Relaxed structures: Ir(111) on YF3(001) (β-YF3 structure)

The metal film is strained to fit the substrate, and the learned potential PET-MAD placed it. DFT then relaxed the substrate's upper half and the film's two nearest planes, with the rest of the film rigid.

The substrate's slab alone (48 F and 16 Y atoms), relaxed in r2SCAN+rVV10:
64
Lattice="0 6.8384 0 -12.7287 0 0 0 0 28.1703" pbc="T T F"
F -10.207 0.232 5.5
F -3.842 0.232 5.5
F -10.208 3.185 5.501
F -3.843 3.185 5.501
F -12.457 5.128 6.167
F -6.093 5.128 6.167
Y -8.748 1.709 6.3
Y -2.383 1.709 6.3
Y -10.352 5.128 6.665
Y -3.988 5.128 6.665
F -6.647 1.709 6.825
F -0.283 1.709 6.825
F -8.39 3.858 6.897
F -2.026 3.858 6.897
F -8.39 6.398 6.897
F -2.026 6.398 6.897
F -11.573 3.779 8.04
F -5.208 3.779 8.04
F -11.573 6.478 8.039
F -5.208 6.478 8.039
F -9.711 1.71 8.199
F -3.347 1.71 8.199
Y -7.102 5.129 8.245
Y -0.738 5.129 8.245
Y -11.897 1.71 8.853
Y -5.532 1.71 8.853
F -9.408 5.129 8.955
F -3.043 5.129 8.955
F -7.421 0.432 9.094
F -1.056 0.432 9.094
F -7.421 2.987 9.094
F -1.056 2.987 9.094
F -10.583 0.429 10.251
F -4.218 0.429 10.251
F -10.583 2.99 10.251
F -4.219 2.99 10.251
F -12.491 5.129 10.382
F -6.126 5.129 10.382
Y -8.741 1.71 10.508
Y -2.376 1.71 10.508
F -6.528 1.709 11.141
F -0.164 1.709 11.141
Y -10.265 5.129 11.101
Y -3.9 5.129 11.101
F -8.363 3.786 11.297
F -1.998 3.786 11.297
F -8.363 6.471 11.297
F -1.998 6.471 11.297
F -9.824 1.709 12.525
F -3.46 1.709 12.525
F -11.551 3.856 12.462
F -5.187 3.856 12.462
F -11.551 6.401 12.461
F -5.187 6.401 12.461
Y -7.147 5.128 12.679
Y -0.783 5.128 12.679
Y -11.932 1.709 13.042
Y -5.567 1.709 13.042
F -9.25 5.129 13.18
F -2.886 5.129 13.18
F -7.021 0.233 13.842
F -0.657 0.233 13.842
F -7.022 3.185 13.841
F -0.657 3.185 13.841

The strained film alone (56 Ir atoms), relaxed in r2SCAN+rVV10:
56
Lattice="0 6.8384 0 -12.7287 0 0 0 0 28.1703" pbc="T T F"
Ir -4.7 0.042 16.128
Ir -7.427 0.531 16.128
Ir -10.155 1.019 16.128
Ir -0.154 1.508 16.128
Ir -2.881 1.996 16.128
Ir -5.609 2.485 16.128
Ir -8.336 2.973 16.128
Ir -11.064 3.462 16.128
Ir -1.063 3.95 16.128
Ir -3.791 4.438 16.128
Ir -6.518 4.927 16.128
Ir -9.246 5.415 16.128
Ir -11.973 5.904 16.128
Ir -1.972 6.392 16.128
Ir -8.919 0.076 18.319
Ir -11.647 0.565 18.319
Ir -1.646 1.053 18.319
Ir -4.374 1.542 18.319
Ir -7.101 2.03 18.319
Ir -9.829 2.519 18.319
Ir -12.556 3.007 18.319
Ir -2.555 3.496 18.319
Ir -5.283 3.984 18.319
Ir -8.01 4.473 18.319
Ir -10.738 4.961 18.319
Ir -0.737 5.449 18.319
Ir -3.464 5.938 18.319
Ir -6.192 6.426 18.319
Ir -0.417 0.105 20.503
Ir -3.145 0.594 20.503
Ir -5.873 1.082 20.503
Ir -8.6 1.571 20.503
Ir -11.328 2.059 20.503
Ir -1.327 2.547 20.503
Ir -4.054 3.036 20.503
Ir -6.782 3.524 20.503
Ir -9.509 4.013 20.503
Ir -12.237 4.501 20.503
Ir -2.236 4.99 20.503
Ir -4.963 5.478 20.503
Ir -7.691 5.967 20.503
Ir -10.419 6.455 20.503
Ir -4.66 0.105 22.717
Ir -7.388 0.594 22.717
Ir -10.116 1.082 22.717
Ir -0.114 1.57 22.717
Ir -2.842 2.059 22.717
Ir -5.57 2.547 22.717
Ir -8.297 3.036 22.717
Ir -11.025 3.524 22.717
Ir -1.024 4.013 22.717
Ir -3.751 4.501 22.717
Ir -6.479 4.99 22.717
Ir -9.206 5.478 22.717
Ir -11.934 5.966 22.717
Ir -1.933 6.455 22.717
